Relaxed structures: Pm-3m SrTiO3(100) on F-43m CuBr(100)

2 cells of SrTiO3(100) on 2 of CuBr(100), with [01-1] along [001]; the film is strained by +1.9% and +1.9% in the plane and −0.9% along its normal. The learned potential PET-MAD placed the film on the substrate, for up to three pairs of terminations. DFT then relaxed up to 6 Å on each side of the interface, with the rest of the substrate held and the rest of the film rigid, and the same atoms of each slab alone.

The interface (16 Br, 16 Cu, 30 O, 10 Sr and 10 Ti atoms), relaxed in r2SCAN+rVV10:
82
Lattice="3.9765 3.9765 0 -3.9765 3.9765 0 0 0 53.76" pbc="T T F"
Br -1.724 3.981 6.908
Br 1.783 3.982 6.922
Cu -3.946 3.954 7.397
Cu 1.966 1.979 8.284
Cu 1.96 5.986 8.287
Br -0.011 1.989 9.826
Br -0.012 5.964 9.829
Cu 0 0 11.225
Cu 0 3.977 11.225
Br -1.988 3.977 12.631
Br 1.988 3.976 12.631
Cu -1.988 1.988 14.037
Cu 1.988 1.988 14.037
Br 0 1.988 15.442
Br 0 5.965 15.442
Cu 0 0 16.848
Cu 0 3.977 16.848
Br -1.988 3.977 18.254
Br 1.988 3.976 18.254
Cu -1.988 1.988 19.66
Cu 1.988 1.988 19.66
Br 0 1.988 21.066
Br 0 5.965 21.066
Cu -3.936 3.987 22.473
Cu -0.027 3.988 22.472
Br 1.992 4.003 23.846
Br -1.981 3.832 23.892
Cu -2.044 5.883 25.077
Cu 2.008 5.754 25.547
Br -0.109 6.192 26.579
Br 0.095 2.157 26.673
Cu 0.969 4.408 27.674
O 1.447 4.077 29.445
O -2.603 4.065 29.554
Sr -0.745 2.156 29.68
Sr -0.746 6.184 29.689
O 1.321 2.127 31.433
O -0.622 4.119 31.414
Ti -2.711 4.166 31.368
Ti 1.268 4.163 31.438
O 1.327 6.073 31.442
O 3.324 4.112 31.455
Sr -0.679 2.146 33.41
O -2.607 4.097 33.386
O 1.338 4.101 33.359
Sr -0.678 6.119 33.412
O 1.336 2.124 35.291
Ti -2.641 4.113 35.291
O -0.652 4.113 35.291
Ti 1.336 4.113 35.291
O 3.324 4.113 35.291
O 1.336 6.101 35.291
Sr -0.652 2.124 37.226
O -2.641 4.113 37.226
O 1.336 4.113 37.226
Sr -0.652 6.101 37.226
O 1.336 2.124 39.16
Ti -2.641 4.113 39.16
O -0.652 4.113 39.16
Ti 1.336 4.113 39.16
O 3.324 4.113 39.16
O 1.336 6.101 39.16
Sr -0.652 2.124 41.094
O -2.641 4.113 41.094
O 1.336 4.113 41.094
Sr -0.652 6.101 41.094
O 1.365 2.154 43.012
Ti -2.724 4.051 42.998
O -0.61 4.129 43.015
Ti 1.252 4.051 42.998
O 3.367 4.129 43.015
O 1.365 6.13 43.012
O -2.6 4.112 44.948
O 1.376 4.112 44.948
Sr -0.716 2.143 45.061
Sr -0.716 6.119 45.061
O -0.58 4.079 46.847
O 3.397 4.079 46.847
Ti -2.735 4.201 46.772
Ti 1.241 4.201 46.772
O 1.374 2.064 46.859
O 1.374 6.041 46.859

The strained slab of Pm-3m SrTiO3(100) alone (30 O, 10 Sr and 10 Ti atoms), relaxed in r2SCAN+rVV10:
50
Lattice="3.9765 3.9765 0 -3.9765 3.9765 0 0 0 30.72" pbc="T T F"
O -2.614 4.134 6.681
O 1.369 4.129 6.681
Sr -0.699 2.069 6.92
Sr -0.701 6.049 6.92
O 1.333 2.125 8.611
Ti -2.686 4.06 8.559
O -0.642 4.098 8.607
Ti 1.29 4.06 8.559
O 3.334 4.101 8.61
O 1.33 6.101 8.607
O -2.627 4.115 10.547
O 1.348 4.118 10.547
Sr -0.668 2.1 10.606
Sr -0.667 6.078 10.605
O 1.337 2.117 12.467
Ti -2.639 4.106 12.467
O -0.651 4.106 12.467
Ti 1.337 4.106 12.467
O 3.326 4.106 12.467
O 1.337 6.094 12.467
Sr -0.651 2.117 14.401
O -2.639 4.106 14.401
O 1.337 4.106 14.401
Sr -0.651 6.094 14.401
O 1.337 2.117 16.335
Ti -2.639 4.106 16.335
O -0.651 4.106 16.335
Ti 1.337 4.106 16.335
O 3.326 4.106 16.335
O 1.337 6.094 16.335
Sr -0.651 2.117 18.269
O -2.639 4.106 18.269
O 1.337 4.106 18.269
Sr -0.651 6.094 18.269
O 1.366 2.147 20.187
Ti -2.723 4.043 20.174
Ti 1.253 4.043 20.174
O -0.608 4.122 20.191
O 3.368 4.122 20.191
O 1.366 6.123 20.187
O -2.599 4.105 22.123
O 1.378 4.105 22.123
Sr -0.715 2.135 22.236
Sr -0.715 6.112 22.236
Ti -2.734 4.194 23.947
Ti 1.243 4.194 23.947
O 1.375 2.057 24.034
O -0.578 4.072 24.023
O 3.398 4.072 24.023
O 1.375 6.033 24.034

The interface (16 Br, 16 Cu, 30 O, 10 Sr and 10 Ti atoms), relaxed in r2SCAN+rVV10:
82
Lattice="3.9765 3.9765 0 -3.9765 3.9765 0 0 0 53.76" pbc="T T F"
Br -1.724 3.981 6.899
Br 1.783 3.982 6.913
Cu -3.946 3.954 7.388
Cu 1.966 1.979 8.276
Cu 1.96 5.986 8.279
Br -0.011 1.989 9.818
Br -0.012 5.964 9.821
Cu 0 0 11.216
Cu 0 3.977 11.216
Br -1.988 3.977 12.622
Br 1.988 3.976 12.622
Cu -1.988 1.988 14.028
Cu 1.988 1.988 14.028
Br 0 1.988 15.434
Br 0 5.965 15.434
Cu 0 0 16.84
Cu 0 3.977 16.84
Br -1.988 3.977 18.246
Br 1.988 3.976 18.246
Cu -1.988 1.988 19.651
Cu 1.988 1.988 19.651
Br 0 1.988 21.057
Br 0 5.965 21.057
Cu 0.006 3.976 22.451
Cu 3.974 3.976 22.469
Br -1.976 3.981 23.858
Br 1.981 3.982 23.867
Cu -1.962 1.994 25.279
Cu -1.953 5.959 25.278
Br 0.023 1.873 26.652
Br 0.023 6.128 26.657
Cu 0.03 3.993 27.663
O -2.005 2.011 29.532
O 1.966 2.029 29.53
O -0.056 4.021 29.546
Ti -0.212 1.927 29.57
O 3.918 4.011 29.604
Ti -0.216 6.039 29.569
Sr -2.116 3.972 31.338
Sr 1.801 3.979 31.348
O -0.045 2.054 31.419
O -0.047 5.988 31.418
O -0.045 0.056 33.346
O 1.934 5.988 33.348
Ti -0.169 1.942 33.357
O 1.934 2.056 33.351
O -0.09 4.034 33.36
Ti -0.172 5.926 33.359
O -0.09 2.014 35.274
Sr -2.079 4.002 35.274
Sr 1.898 4.002 35.274
O -0.09 5.99 35.274
Ti -0.09 2.014 37.208
O 1.898 2.014 37.208
O -0.09 4.002 37.208
O 3.886 4.002 37.208
Ti -0.09 5.99 37.208
O 1.898 5.99 37.208
O -0.09 2.014 39.142
Sr -2.079 4.002 39.142
Sr 1.898 4.002 39.142
O -0.09 5.99 39.142
Ti -0.09 2.014 41.076
O 1.898 2.014 41.076
O -0.09 4.002 41.076
O 3.886 4.002 41.076
Ti -0.09 5.99 41.076
O 1.898 5.99 41.076
Sr -2.07 4.005 42.939
Sr 1.907 4.005 42.939
O -0.096 2.011 42.989
O -0.096 5.987 42.989
O 1.896 2.015 44.938
O -0.086 4 44.939
O 3.891 4 44.939
O 1.896 5.992 44.938
Ti -0.065 2.026 44.988
Ti -0.065 6.002 44.988
Sr -2.054 4.013 46.621
Sr 1.922 4.013 46.621
O -0.104 2.007 46.861
O -0.104 5.983 46.861

The strained slab of Pm-3m SrTiO3(100) alone (30 O, 10 Sr and 10 Ti atoms), relaxed in r2SCAN+rVV10:
50
Lattice="3.9765 3.9765 0 -3.9765 3.9765 0 0 0 30.72" pbc="T T F"
O 1.974 1.983 6.691
O -0.047 3.939 6.691
O 3.929 3.939 6.691
O 1.973 5.96 6.691
Ti -0.178 2.112 6.765
Ti -0.178 6.088 6.765
Sr -2.129 4.064 8.472
Sr 1.848 4.064 8.472
O -0.048 1.984 8.588
O -0.048 5.96 8.588
O 1.939 1.999 10.524
Ti -0.169 2.102 10.536
O -0.063 3.974 10.524
O 3.913 3.974 10.524
O 1.939 5.976 10.524
Ti -0.169 6.078 10.536
O -0.087 2.022 12.446
Sr -2.075 4.011 12.446
Sr 1.901 4.011 12.446
O -0.087 5.999 12.446
Ti -0.087 2.022 14.38
O 1.901 2.022 14.38
O -0.087 4.011 14.38
O 3.89 4.011 14.38
Ti -0.087 5.999 14.38
O 1.901 5.999 14.38
O -0.087 2.022 16.315
Sr -2.075 4.011 16.315
Sr 1.901 4.011 16.315
O -0.087 5.999 16.315
Ti -0.087 2.022 18.249
O 1.901 2.022 18.249
O -0.087 4.011 18.249
O 3.89 4.011 18.249
Ti -0.087 5.999 18.249
O 1.901 5.999 18.249
Sr -2.066 4.013 20.111
Sr 1.91 4.013 20.111
O -0.093 2.019 20.162
O -0.093 5.996 20.162
O 1.899 2.024 22.11
O -0.082 4.008 22.111
O 3.894 4.008 22.111
O 1.899 6 22.11
Ti -0.062 2.034 22.16
Ti -0.062 6.011 22.16
Sr -2.051 4.021 23.793
Sr 1.925 4.021 23.793
O -0.101 2.015 24.033
O -0.101 5.992 24.033

The interface (16 Br, 16 Cu, 30 O, 10 Sr and 10 Ti atoms), relaxed in r2SCAN+rVV10:
82
Lattice="3.9765 3.9765 0 -3.9765 3.9765 0 0 0 56" pbc="T T F"
Br 1.957 3.978 6.63
Cu 1.988 2.698 8.543
Cu 1.988 5.256 8.545
Br -0.003 1.989 9.72
Br -0.004 5.969 9.72
Cu -0.002 0.002 11.118
Cu 0.003 3.979 11.115
Br -1.988 3.977 12.537
Br 1.988 3.976 12.537
Cu -1.988 1.988 13.943
Cu 1.988 1.988 13.943
Br 0 1.988 15.349
Br 0 5.965 15.349
Cu 0 0 16.755
Cu 0 3.977 16.755
Br -1.988 3.977 18.16
Br 1.988 3.976 18.16
Cu -1.988 1.988 19.566
Cu 1.988 1.988 19.566
Br 0 1.988 20.972
Br 0 5.965 20.972
Cu 0 0 22.378
Cu 0 3.977 22.378
Br -1.988 3.907 23.753
Br 1.989 4.154 23.774
Cu 2.028 2.08 24.859
Cu -1.986 2.286 25.595
Br 0.172 1.717 26.483
Br -0.149 5.674 26.508
Cu -3.224 3.541 27.614
Cu -0.747 3.5 27.661
Br -2.007 3.975 29.539
O 0.274 4.036 32.047
O -0.033 0.056 32.056
Sr -1.813 1.968 32.266
Sr -1.808 6.084 32.267
Ti -3.791 4.025 33.918
O -1.857 4.029 33.879
Ti 0.185 4.024 33.916
O 0.144 2.042 33.969
O 0.141 6.02 33.971
O 2.117 4.029 34.064
O -3.802 4.032 35.91
O 0.085 4.031 35.914
Sr -1.83 2.042 35.954
Sr -1.83 6.013 35.954
O 0.141 2.041 37.824
Ti -3.835 4.029 37.824
O -1.847 4.029 37.824
Ti 0.141 4.029 37.824
O 2.129 4.029 37.824
O 0.141 6.018 37.824
Sr -1.847 2.041 39.758
O -3.835 4.029 39.758
O 0.141 4.029 39.758
Sr -1.847 6.018 39.758
O 0.141 2.041 41.692
Ti -3.835 4.029 41.692
O -1.847 4.029 41.692
Ti 0.141 4.029 41.692
O 2.129 4.029 41.692
O 0.141 6.018 41.692
Sr -1.847 2.041 43.626
O -3.835 4.029 43.626
O 0.141 4.029 43.626
Sr -1.847 6.018 43.626
O 0.17 2.071 45.544
Ti -3.919 3.967 45.531
O -1.804 4.046 45.548
Ti 0.057 3.967 45.531
O 2.172 4.046 45.548
O 0.17 6.047 45.544
O -3.795 4.029 47.48
O 0.181 4.029 47.48
Sr -1.911 2.059 47.593
Sr -1.911 6.036 47.593
Ti 0.047 0.141 49.304
Ti 0.047 4.118 49.304
O 0.179 1.981 49.391
O -1.774 3.996 49.38
O 2.202 3.996 49.38
O 0.179 5.957 49.391
